Relaxed structures from a DFT study of a Ti vacancy in a stack of monoclinic HfO2(001) between Ti3AlC(001) electrodes

They can include metastable forms and reference structures, such as a clean host or a free molecule. Learned potentials proposed many of the starting structures, and made any amorphous part.

A periodic cell (Al24C16Hf60O120Ti55, net moment 0.9 μB), relaxed in r2SCAN:
275
Lattice="11.465 0 0 0.1213 11.555 0 -0.1703 -0.0264 27.0617" pbc="T T T"
Al 5.276 0.023 0.02
Ti 5.631 3.109 0.009
Ti 2.604 6.058 0.04
Al 8.384 8.834 0.021
Al 11.012 0.025 0.05
Al 8.296 3.082 0.238
Al 5.453 5.784 0.214
Al 2.559 8.803 0.173
Ti 1.08 1.567 1.835
Ti 3.914 1.569 1.871
Ti 1.125 4.411 1.895
Ti 9.732 7.31 1.929
Ti 6.886 10.209 1.854
C 2.473 0.112 1.971
C 8.216 0.098 2.039
Ti 6.762 1.511 2.028
Ti 3.938 4.399 2.039
Ti 1.086 7.269 2.039
Ti 6.916 7.357 1.992
C 5.443 8.756 2.009
C 11.181 8.763 2.019
Ti 4.051 10.231 2.02
Ti 9.73 10.189 1.972
Ti 9.68 1.529 2.057
C 5.386 2.989 2.098
C 11.119 2.986 2.053
Ti 9.749 4.473 2.144
C 2.551 5.871 2.108
C 8.292 5.877 2.067
Ti 4.014 7.298 2.127
Ti 1.144 10.223 2.058
Ti 6.841 4.444 2.237
Ti 8.142 0.008 4.115
Al 5.347 0.085 4.134
Al 11.086 0.105 4.092
Ti 2.529 0.188 4.078
Al 2.514 2.976 4.144
Ti 11.105 8.697 4.105
Al 2.584 8.756 4.119
Ti 5.543 8.836 4.125
Al 8.315 8.766 4.132
Ti 5.293 2.894 4.181
Al 8.268 2.956 4.168
Ti 11.232 3.006 4.154
Ti 2.483 5.78 4.184
Al 5.417 5.892 4.184
Al 11.164 5.875 4.171
Ti 8.342 5.978 4.196
Ti 1.135 10.184 6.093
C 2.485 0.089 6.176
C 8.227 0.076 6.2
Ti 9.693 1.5 6.155
Ti 6.848 4.418 6.177
Ti 9.764 4.472 6.233
Ti 3.997 7.333 6.19
C 11.172 8.746 6.232
C 5.462 8.765 6.213
Ti 4.072 10.245 6.24
Ti 9.749 10.162 6.22
Ti 1.068 1.526 6.298
Ti 6.742 1.459 6.286
C 5.401 2.97 6.284
C 11.119 2.974 6.268
Ti 3.944 4.405 6.27
C 2.548 5.878 6.3
Ti 1.072 7.279 6.326
Ti 6.935 7.367 6.323
Ti 3.918 1.542 6.363
Ti 1.126 4.401 6.435
C 8.282 5.867 6.359
Ti 9.73 7.322 6.419
Ti 6.923 10.179 6.462
Al 8.303 2.96 8.036
Al 5.437 5.85 8.107
Al 2.481 8.869 8.083
Al 11.168 11.379 8.217
Ti 8.262 0.284 8.304
Al 2.59 3.03 8.29
Al 11.12 5.822 8.272
Ti 5.392 8.582 8.298
Ti 2.417 11.54 8.287
Al 5.301 0.061 8.355
Ti 11.096 2.67 8.393
Ti 5.342 3.185 8.355
Ti 2.714 6.141 8.437
Al 8.652 8.927 8.434
Ti 8.334 5.536 8.505
O 3.604 3.185 9.896
O 10.279 5.919 9.945
O 2.484 0.741 10.019
O 5.897 8.296 10.145
O 8.006 0.93 10.164
O 9.392 8.954 10.186
O 0.233 2.393 10.345
O 5.279 11.492 10.304
O 7.549 4.789 10.472
O 2.754 6.75 10.464
Hf 10.906 4.154 10.925
Hf 6.376 6.387 10.877
Hf 2.01 8.538 10.877
Hf 4.054 1.547 11.04
Hf 8.899 10.857 10.989
Hf 7.771 2.803 11.111
Hf 0.839 0.638 11.204
Hf 3.197 4.914 11.185
Hf 9.973 7.411 11.317
Hf 5.507 9.792 11.382
O 5.815 2.517 11.506
O 1.21 4.724 11.64
O 10.397 0.081 11.738
O 3.57 9.394 11.703
O 8.06 7.083 11.763
O 0.468 7.705 12.042
O 9.618 3.102 12.138
O 5.073 5.36 12.098
O 7.407 10.029 12.217
O 2.739 0.767 12.442
O 3.526 3.175 12.547
O 1.295 10.162 12.478
O 10.384 5.579 12.578
O 8.1 0.948 12.652
O 5.808 7.864 12.652
O 0.472 1.662 13.037
O 9.692 8.622 13.032
O 7.383 3.855 13.054
O 2.831 6.113 13.081
O 5.134 10.86 13.155
Hf 5.414 3.549 13.444
Hf 9.95 1.245 13.5
Hf 0.839 5.841 13.47
Hf 7.673 8.169 13.545
Hf 3.099 10.484 13.543
Hf 9.073 4.559 13.886
Hf 4.505 6.85 13.904
Hf 11.455 9.217 13.85
Hf 6.927 11.527 13.93
Hf 2.214 2.24 13.96
O 5.812 1.74 14.257
O 1.274 4.05 14.287
O 8.212 6.384 14.331
O 3.591 8.646 14.294
O 10.564 11.008 14.325
O 9.994 2.892 14.836
O 5.445 5.169 14.827
O 0.887 7.51 14.784
O 7.788 9.81 14.883
O 3.103 0.533 14.969
O 8.478 0.807 15.199
O 3.891 3.123 15.163
O 10.816 5.445 15.168
O 6.252 7.745 15.214
O 1.662 10.058 15.165
O 8.061 4.26 15.728
O 10.401 8.862 15.705
O 1.145 1.933 15.763
O 3.531 6.573 15.783
O 5.903 11.223 15.802
Hf 4.781 1.434 16.132
Hf 0.218 3.76 16.119
Hf 7.138 6.061 16.145
Hf 2.572 8.363 16.129
Hf 9.482 10.671 16.133
Hf 8.532 2.45 16.528
Hf 3.966 4.736 16.54
Hf 10.864 7.071 16.521
Hf 1.634 0.123 16.581
Hf 6.309 9.384 16.563
O 6.522 2.171 16.897
O 1.96 4.471 16.894
O 4.295 9.108 16.907
O 11.215 11.347 16.943
O 8.872 6.728 16.968
O 10.415 2.719 17.466
O 5.86 5.032 17.509
O 1.292 7.331 17.475
O 8.211 9.649 17.523
O 3.536 0.403 17.551
O 8.819 0.564 17.783
O 4.247 2.862 17.77
O 11.164 5.187 17.794
O 6.608 7.493 17.816
O 2.044 9.794 17.826
O 1.262 1.121 18.406
O 8.157 3.5 18.355
O 3.607 5.713 18.423
O 10.506 8.113 18.362
O 5.94 10.347 18.424
Hf 10.71 0.841 18.744
Hf 6.152 3.16 18.732
Hf 1.597 5.453 18.752
Hf 8.499 7.788 18.786
Hf 3.937 10.081 18.788
Hf 3.006 1.825 19.184
Hf 9.879 4.188 19.157
Hf 5.341 6.474 19.192
Hf 0.761 8.765 19.187
Hf 7.684 11.09 19.18
O 6.629 1.347 19.533
O 2.003 3.596 19.503
O 4.35 8.243 19.546
O 11.352 10.596 19.61
O 9.051 6.036 19.675
O 10.764 2.508 20.038
O 1.662 7.091 20.109
O 3.896 0.143 20.152
O 6.27 4.781 20.162
O 8.578 9.413 20.159
O 4.686 2.744 20.349
O 9.252 0.413 20.37
O 0.135 5.033 20.444
O 7.018 7.357 20.423
O 2.461 9.65 20.536
O 8.788 3.855 20.951
O 11.146 8.424 21.007
O 6.641 10.807 21.012
O 1.962 1.49 21.072
O 4.353 6.177 21.056
Hf 5.53 1.014 21.34
Hf 0.999 3.313 21.34
Hf 7.919 5.661 21.441
Hf 3.399 7.952 21.435
Hf 10.291 10.294 21.403
Hf 9.236 2.052 21.721
Hf 4.851 4.33 21.797
Hf 0.227 6.648 21.813
Hf 7.102 9 21.835
Hf 2.468 11.235 21.921
O 2.798 3.954 22.115
O 7.279 1.638 22.229
O 5.089 8.733 22.215
O 0.512 10.905 22.375
O 11.132 2.282 22.508
O 9.73 5.971 22.498
O 2.097 6.862 22.66
O 4.241 0.035 22.787
O 6.678 4.642 22.832
O 9.065 9.229 22.763
O 9.558 0.233 22.945
O 5.028 2.459 22.896
O 7.425 7.199 22.979
O 0.532 4.729 23.136
O 2.842 9.34 23.293
O 8.855 3.147 23.576
O 11.321 7.768 23.606
O 4.43 5.317 23.669
O 6.777 10.081 23.678
O 1.937 0.72 23.864
Hf 2.478 4.875 23.927
Hf -0.069 0.854 23.972
Hf 6.973 2.537 24.089
Hf 9.313 7.382 24.053
Hf 4.798 9.783 24.119
Hf 3.773 1.584 24.328
Hf 10.296 4.308 24.294
Hf 6.14 6.17 24.431
Hf 8.645 10.673 24.378
Hf 1.612 8.141 24.495
O 5.339 7.976 24.879
O 7.623 0.815 24.968
O 2.654 3.207 25.026
O 8.192 5.945 25.004
O 11.125 2.605 25.056
O 2.25 6.396 25.176
O 5.355 2.368 25.313
O 10.571 11.233 25.311
O 9.029 8.855 25.414
O 4.294 11.451 25.42
Ti 5.183 8.488 26.915
Ti 2.537 11.429 26.937
Ti 7.917 0.36 26.998
Al 2.416 3.024 26.957
Ti 10.878 3.018 26.968
Ti 8.008 5.669 26.977
Al 10.903 5.808 26.965
Ti 11.043 8.709 26.981

A periodic cell (Al24C16Hf60O120Ti55, net moment 0.3 μB), relaxed in r2SCAN:
275
Lattice="11.465 0 0 0.1213 11.555 0 -0.1703 -0.0264 27.0617" pbc="T T T"
Al 5.22 0.023 0.021
Ti 5.578 3.104 0.01
Ti 2.535 6.047 0.042
Al 8.328 8.829 0.012
Al 10.955 0.019 0.053
Al 8.242 3.078 0.233
Al 5.384 5.778 0.21
Al 2.486 8.799 0.171
Ti 1.025 1.567 1.839
Ti 6.814 10.206 1.848
Ti 3.857 1.554 1.871
Ti 1.051 4.41 1.9
Ti 9.67 7.294 1.927
C 2.408 0.103 1.969
C 8.151 0.09 2.034
Ti 6.708 1.515 2.028
Ti 3.866 4.388 2.038
Ti 1.02 7.266 2.035
Ti 6.852 7.354 1.988
C 5.374 8.747 1.99
C 11.112 8.753 2.019
Ti 3.977 10.218 2.012
Ti 9.658 10.176 1.971
Ti 9.622 1.515 2.051
C 5.32 2.982 2.097
C 11.055 2.976 2.062
Ti 9.679 4.459 2.139
C 2.481 5.863 2.11
C 8.225 5.867 2.074
Ti 3.946 7.288 2.118
Ti 1.067 10.224 2.053
Ti 6.77 4.441 2.236
Ti 8.082 0.011 4.111
Al 5.271 0.081 4.123
Al 11.013 0.098 4.093
Ti 2.45 0.181 4.074
Al 2.439 2.97 4.144
Al 2.502 8.749 4.113
Ti 11.029 8.685 4.108
Ti 5.447 8.828 4.102
Al 8.236 8.755 4.117
Ti 5.225 2.892 4.18
Al 8.203 2.948 4.173
Ti 11.154 3.001 4.165
Ti 2.401 5.775 4.184
Al 5.335 5.88 4.175
Al 11.085 5.861 4.182
Ti 8.276 5.96 4.195
Ti 1.035 10.19 6.092
C 2.401 0.086 6.17
C 8.146 0.067 6.203
Ti 9.636 1.468 6.183
Ti 6.754 4.417 6.173
Ti 3.914 7.318 6.189
C 11.087 8.73 6.24
C 5.358 8.758 6.188
Ti 9.646 10.125 6.217
Ti 3.965 10.227 6.23
Ti 6.685 1.464 6.27
Ti 1.019 1.552 6.303
C 5.323 2.956 6.286
C 11.04 2.97 6.281
Ti 3.859 4.387 6.268
Ti 9.662 4.452 6.276
C 2.476 5.867 6.304
C 8.191 5.864 6.346
Ti 1 7.274 6.325
Ti 6.83 7.357 6.27
Ti 6.792 10.205 6.346
Ti 3.858 1.519 6.358
Ti 9.653 7.293 6.445
Ti 1.037 4.414 6.459
Al 8.214 2.901 8.057
Al 5.347 5.847 8.123
Al 2.358 8.879 8.09
Al 11.116 11.383 8.193
Ti 2.249 0.003 8.286
Al 5.24 0.043 8.333
Ti 8.179 0.168 8.333
Al 2.534 3.039 8.308
Al 11.05 5.818 8.291
Ti 5.291 8.602 8.271
Al 8.278 8.874 8.326
Ti 11.046 2.661 8.41
Ti 5.291 3.173 8.361
Ti 2.618 6.149 8.443
Ti 8.134 5.521 8.493
O 3.593 3.193 9.893
O 2.49 0.742 10.018
O 10.689 6 10.057
O 5.7 8.238 10.132
O 8.098 0.84 10.178
O 0.282 2.415 10.324
O 5.28 11.474 10.278
O 7.687 4.856 10.471
O 2.687 6.764 10.467
O 10.408 9.193 10.656
Hf 6.461 6.427 10.882
Hf 1.989 8.588 10.92
Hf 9.091 10.7 10.928
Hf 4.085 1.552 11.022
Hf 11.009 4.175 10.973
Hf 7.83 2.73 11.116
Hf 3.259 4.95 11.196
Hf 0.872 0.679 11.25
O 5.859 2.529 11.444
Hf 10.127 7.43 11.387
Hf 5.602 9.788 11.368
O 8.138 7.294 11.645
O 10.404 0.258 11.7
O 1.307 4.671 11.713
O 3.612 9.414 11.672
O 9.672 3.128 12.146
O 5.15 5.379 12.08
O 0.623 7.655 12.248
O 7.535 10.046 12.198
O 2.794 0.782 12.443
O 3.595 3.184 12.542
O 1.326 10.188 12.463
O 10.464 5.559 12.62
O 5.878 7.883 12.647
O 8.094 1.085 12.694
O 7.424 3.854 13.031
O 0.529 1.687 13.062
O 2.919 6.091 13.108
O 5.206 10.845 13.132
O 9.782 8.419 13.251
Hf 5.471 3.563 13.432
Hf 9.978 1.262 13.495
Hf 0.912 5.855 13.521
Hf 3.16 10.488 13.523
Hf 7.75 8.177 13.557
Hf 6.868 -0.003 13.919
Hf 9.118 4.545 13.877
Hf 4.579 6.869 13.91
Hf 0.064 9.191 13.894
Hf 2.282 2.258 13.973
O 5.833 1.743 14.243
O 1.341 4.049 14.329
O 8.179 6.333 14.268
O 3.632 8.65 14.287
O 10.561 10.978 14.269
O 5.49 5.168 14.826
O 10.046 2.893 14.852
O 0.967 7.49 14.884
O 7.841 9.816 14.884
O 3.159 0.531 14.962
O 8.524 0.809 15.204
O 3.937 3.129 15.174
O 10.86 5.449 15.189
O 6.302 7.753 15.215
O 1.715 10.065 15.155
O 8.108 4.256 15.731
O 1.213 1.941 15.781
O 3.605 6.59 15.804
O 10.523 8.901 15.786
O 5.956 11.231 15.792
Hf 4.826 1.435 16.128
Hf 0.264 3.761 16.129
Hf 7.177 6.052 16.133
Hf 2.616 8.362 16.14
Hf 9.53 10.67 16.13
Hf 8.579 2.448 16.532
Hf 4.006 4.74 16.543
Hf 10.925 7.068 16.547
Hf 1.682 0.125 16.575
Hf 6.356 9.392 16.557
O 6.565 2.175 16.894
O 2.001 4.488 16.908
O 8.908 6.756 16.934
O 4.342 9.128 16.901
O 11.256 11.391 16.918
O 10.457 2.722 17.481
O 5.901 5.032 17.507
O 1.352 7.332 17.523
O 8.256 9.652 17.524
O 3.58 0.406 17.55
O 8.859 0.563 17.787
O 4.286 2.862 17.774
O 11.203 5.19 17.808
O 6.642 7.493 17.814
O 2.08 9.797 17.824
O 1.304 1.107 18.417
O 8.195 3.496 18.36
O 3.65 5.7 18.441
O 10.546 8.081 18.397
O 5.982 10.349 18.424
Hf 10.751 0.842 18.743
Hf 6.189 3.16 18.728
Hf 1.638 5.456 18.765
Hf 8.533 7.786 18.778
Hf 3.977 10.084 18.78
Hf 3.043 1.825 19.181
Hf 9.915 4.185 19.162
Hf 5.38 6.478 19.19
Hf 0.804 8.761 19.196
Hf 7.723 11.092 19.178
O 6.66 1.346 19.534
O 2.029 3.589 19.507
O 4.373 8.241 19.539
O 11.366 10.584 19.597
O 9.064 6.025 19.664
O 10.797 2.501 20.051
O 1.698 7.085 20.136
O 3.923 0.141 20.153
O 6.299 4.78 20.162
O 8.608 9.409 20.16
O 4.717 2.743 20.349
O 9.281 0.413 20.374
O 7.046 7.359 20.42
O 0.161 5.033 20.452
O 2.484 9.65 20.531
O 8.816 3.852 20.957
O 11.182 8.424 21.023
O 6.675 10.81 21.015
O 1.988 1.489 21.081
O 4.391 6.182 21.065
Hf 5.557 1.013 21.337
Hf 1.023 3.308 21.339
Hf 7.938 5.657 21.437
Hf 3.422 7.948 21.43
Hf 10.307 10.285 21.397
Hf 9.253 2.048 21.723
Hf 4.874 4.327 21.792
Hf 0.25 6.645 21.823
Hf 7.126 8.998 21.831
Hf 2.489 11.229 21.912
O 2.823 3.952 22.113
O 7.298 1.643 22.234
O 5.11 8.745 22.206
O 0.528 10.909 22.361
O 11.141 2.304 22.533
O 9.745 5.967 22.502
O 2.122 6.866 22.674
O 4.26 0.036 22.783
O 6.694 4.644 22.834
O 9.085 9.223 22.771
O 9.573 0.228 22.947
O 5.045 2.456 22.896
O 7.437 7.196 22.972
O 0.566 4.727 23.126
O 2.856 9.343 23.285
O 8.864 3.144 23.588
O 11.333 7.755 23.625
O 4.442 5.308 23.669
O 6.797 10.069 23.684
O 1.947 0.704 23.866
Hf 2.502 4.87 23.929
Hf -0.057 0.833 23.962
Hf 6.979 2.537 24.097
Hf 9.316 7.361 24.063
Hf 4.812 9.795 24.106
Hf 3.777 1.582 24.318
Hf 10.35 4.256 24.269
Hf 6.132 6.189 24.424
Hf 8.664 10.665 24.384
Hf 1.628 8.139 24.486
O 5.306 7.981 24.871
O 7.623 0.805 24.965
O 2.644 3.196 25.024
O 8.134 6.008 25.048
O 11.141 2.564 25.078
O 2.224 6.383 25.179
O 5.35 2.362 25.313
O 10.598 11.206 25.304
O 9.049 8.846 25.43
O 4.283 11.448 25.412
Al 10.837 5.787 26.949
Ti 5.119 8.482 26.907
Ti 2.481 11.428 26.938
Ti 7.859 0.355 26.997
Al 2.366 3.014 26.956
Ti 10.832 2.999 26.974
Ti 7.931 5.671 26.989
Ti 10.973 8.702 26.974
